Pt6Zn2PbSb3 (Pm)

Pt6Zn2PbSb3 was modelled from Pt3BiSb2 (Cmcm; itself a constructed crystal) by replacing Bi by Zn, then replacing 25% of the Sb by Pb in an ordered pattern.

r2SCAN: meta-GGA DFT, gave the structure
HSE06: hybrid DFT, relaxed for itself
PBEsol: plane-wave DFT, relaxed for itself
SevenNet-l3i5: machine-learned potential, relaxed for itself

Computing times, on virtual CPUs of a shared AMD EPYC server
Method | k-points | One run
r2SCAN | 6×6×6 | 3.1 min on 2 CPUs
PBEsol | 6×6×6 | 3.8 min on 1 CPU
HSE06 | 6×6×6 | 2.2 min on 12 CPUs
SevenNet-l3i5 | n/a | under 1 s on 1 CPU
One run is the wall time to compute the 12-atom cell from scratch, at fixed geometry with those k-points, plus any analysis of its bands, orbitals and charges, which differs between methods.

HSE06 tends to make a metal's bands too wide and its moments too large, so a GGA is often nearer to measurement. The density of states is a broadened average over interpolated bands, and can be 20% or more from the value at the Fermi level itself.

The crystal is monoclinic (Pm). Its primitive cell in POSCAR format:
Pt6Zn2PbSb3
1.0
5.983 -3.5701 0
5.969 3.5419 0
0 0 5.5163
Pb Sb Pt Zn
1 3 6 2
Direct
0.3385 0.9923 0.25
0.6531 0.0069 0.75
0.0041 0.328 0.75
0.0044 0.6635 0.25
0.9874 0.0011 0.9985
0.9874 0.0011 0.5015
0.34 0.3525 0.9984
0.6726 0.6465 0.998
0.6726 0.6465 0.502
0.34 0.3525 0.5016
0.6694 0.329 0.25
0.3304 0.6802 0.75

Property | r2SCAN | HSE06 | PBEsol | SevenNet-l3i5
Formation energy (eV/atom) | −0.434 | −0.530 | −0.367 | −0.382
Volume per atom (Å³) | 19.54 | 19.46 | 19.16 | 20.41
Bulk modulus (GPa) | 124 | n/a | 129 | 101
Density of states within 0.4 eV of E_F (states/eV per atom) | 0.36 | 0.31 | 0.37 | n/a
Shear modulus (GPa) | 38 | n/a | 39 | 25
Debye temperature from elasticity (K) | 211 | n/a | 213 | 174

It has no band gap in r2SCAN. It has none in HSE06 either.

At 0 K, PBEsol finds no imaginary vibration at the zone centre.